Relaxed surfaces of NaY2Al7C7 (P-6m2)

Miller indices refer to the conventional cell with roughly a = 3.4 Å, c = 21.2 Å. A slab's termination, or an adsorbate's site, needn't be the most stable one. Unless it was free, the lattice is the bulk crystal's, which may come from another functional.

A (0001) slab (7 Al, 7 C, 1 Na and 2 Y atoms), relaxed in r2SCAN with the first 9 atoms held:
17
Lattice="3.4221 0 0 -1.7111 2.9636 0 0 0 34.7508" pbc="T T F"
C 0 1.976 12.486
Y 0 0 14.106
C 1.711 0.988 15.719
Al 0 1.976 16.422
Al 1.711 0.988 18.422
C 0 1.976 18.422
Al 0 1.976 20.423
C 1.711 0.988 21.125
Y 0 0 22.738
Na 0 0 7.855
C 1.711 0.988 9.767
Al 0 1.976 10.038
Al 1.711 0.988 11.823
C 0 1.976 24.264
Al 1.711 0.988 25.089
C 1.711 0.988 27.081
Al 0 1.976 27.231
